Relaxed structures: K(110) on TaN-ended Ta2N(10−11) (ε-Fe2N structure)

The metal film is strained to fit the substrate, and the learned potential PET-MAD placed it. DFT then relaxed the substrate's upper half and the film's two nearest planes, with the rest of the film rigid.

The strained film alone (28 K atoms), relaxed in r2SCAN+rVV10:
28
Lattice="1.9307 4.9132 0 -25.0052 9.8264 0 0 0 34.0392" pbc="T T F"
K -2.955 6.144 16.473
K -21.452 10.646 16.803
K -9.765 9.473 16.942
K -0.657 1.408 16.987
K -17.093 11.726 17.158
K -7.241 5.627 17.293
K -14.473 8.065 17.278
K -21.488 13.093 20.666
K -3.822 5.211 20.796
K -11.199 7.384 20.82
K -18.746 9.49 20.926
K -14.051 10.845 21.028
K -8.54 3.765 21.059
K -1.104 1.855 21.185
K -4.652 2.742 24.753
K 0.023 4.146 24.753
K -12.072 4.848 24.753
K -7.397 6.252 24.753
K -14.817 8.357 24.753
K -22.237 10.463 24.753
K -17.562 11.867 24.753
K -0.942 1.689 28.502
K -8.362 3.795 28.502
K -3.687 5.199 28.502
K -11.107 7.304 28.502
K -18.527 9.41 28.502
K -13.852 10.814 28.502
K -21.272 12.919 28.502

The substrate's slab alone (36 N and 72 Ta atoms), relaxed in r2SCAN+rVV10:
108
Lattice="1.9307 4.9132 0 -25.0052 9.8264 0 0 0 34.0392" pbc="T T F"
Ta -0.209 1.63 5.5
Ta -12.711 6.543 5.5
Ta -5.495 6.543 5.5
Ta -17.997 11.457 5.5
Ta -2.83 2.124 5.998
Ta -15.332 7.037 5.998
Ta -8.116 7.037 5.998
Ta -20.618 11.95 5.998
Ta -5.138 3.947 6.497
Ta -17.641 8.86 6.497
Ta -10.424 8.86 6.497
Ta -22.927 13.774 6.497
N -10.296 4.065 6.634
N -3.08 4.065 6.634
N -22.799 8.978 6.634
N -15.582 8.978 6.634
Ta -8.202 4.128 6.986
Ta -0.985 4.128 6.986
Ta -20.705 9.041 6.986
Ta -13.488 9.041 6.986
N -6.705 2.659 7.172
N 0.511 2.659 7.172
N -19.208 7.572 7.172
N -11.991 7.572 7.172
Ta -10.539 6.01 7.468
Ta -3.323 6.01 7.468
Ta -23.042 10.923 7.468
Ta -15.825 10.923 7.468
N -8.396 6.125 7.834
N -1.179 6.125 7.834
N -20.898 11.039 7.834
N -13.682 11.039 7.834
Ta -0.962 1.324 8.128
Ta -13.465 6.237 8.128
Ta -6.248 6.237 8.128
Ta -18.751 11.15 8.128
Ta -3.303 3.172 8.697
Ta -15.805 8.086 8.697
Ta -8.588 8.086 8.697
Ta -21.091 12.999 8.697
Ta -6.253 3.393 9.16
Ta 0.963 3.393 9.16
Ta -18.756 8.306 9.16
Ta -11.539 8.306 9.16
Ta -8.595 5.267 9.782
Ta -1.378 5.267 9.782
Ta -21.097 10.18 9.782
Ta -13.881 10.18 9.782
N -1.171 0.46 10.05
N -13.674 5.373 10.05
N -6.457 5.373 10.05
N -18.96 10.287 10.05
Ta -11.521 5.482 10.294
Ta -4.305 5.482 10.294
Ta -24.024 10.396 10.294
Ta -16.807 10.396 10.294
N -10.051 3.952 10.627
N -2.835 3.952 10.627
N -22.554 8.866 10.627
N -15.337 8.866 10.627
Ta -1.384 2.418 10.946
Ta -13.887 7.331 10.946
Ta -6.67 7.331 10.946
Ta -19.173 12.244 10.946
N 0.745 2.497 11.159
N -11.758 7.411 11.159
N -4.541 7.41 11.159
N -17.044 12.324 11.159
Ta -4.338 2.643 11.4
Ta -16.841 7.556 11.4
Ta -9.624 7.556 11.4
Ta -22.127 12.469 11.4
Ta -6.618 4.457 11.96
Ta 0.599 4.457 11.96
Ta -19.12 9.371 11.96
Ta -11.904 9.371 11.96
Ta -9.732 4.743 12.6
Ta -2.515 4.743 12.6
Ta -22.234 9.656 12.6
Ta -15.018 9.656 12.6
Ta 0.538 1.65 13.152
Ta -11.964 6.563 13.152
Ta -4.747 6.563 13.152
Ta -17.25 11.476 13.152
N -9.83 6.676 13.43
N -2.613 6.676 13.43
N -22.333 11.589 13.43
N -15.116 11.589 13.43
Ta -2.41 1.764 13.544
Ta -14.912 6.677 13.544
Ta -7.696 6.677 13.544
Ta -20.198 11.59 13.544
N -6.142 5.209 14.004
N 1.074 5.209 14.004
N -18.645 10.122 14.004
N -11.428 10.122 14.004
Ta -4.65 3.687 14.087
Ta -17.153 8.601 14.087
Ta -9.936 8.601 14.087
Ta -22.439 13.514 14.087
Ta -7.772 3.901 14.407
Ta -0.556 3.901 14.407
Ta -20.275 8.815 14.407
Ta -13.058 8.815 14.407
N -2.598 3.583 14.549
N -15.101 8.496 14.549
N -7.884 8.496 14.549
N -20.387 13.409 14.549

The strained film alone (28 K atoms), relaxed in r2SCAN+rVV10:
28
Lattice="1.9307 4.9132 0 -25.0052 9.8264 0 0 0 34.0392" pbc="T T F"
K -4.629 2.789 16.782
K 0.046 4.193 16.782
K -12.05 4.895 16.782
K -7.374 6.298 16.782
K -14.794 8.404 16.782
K -22.215 10.51 16.782
K -17.539 11.914 16.782
K -0.929 1.737 20.63
K -8.349 3.843 20.63
K -3.673 5.246 20.63
K -11.094 7.352 20.63
K -18.514 9.458 20.63
K -13.838 10.861 20.63
K -21.258 12.967 20.63
K -4.634 2.787 24.321
K 0.042 4.191 24.321
K -12.054 4.893 24.321
K -7.378 6.297 24.321
K -14.799 8.403 24.321
K -22.219 10.508 24.321
K -17.543 11.912 24.321
K -0.924 1.735 28.07
K -8.344 3.84 28.07
K -3.668 5.244 28.07
K -11.089 7.35 28.07
K -18.509 9.455 28.07
K -13.833 10.859 28.07
K -21.253 12.965 28.07
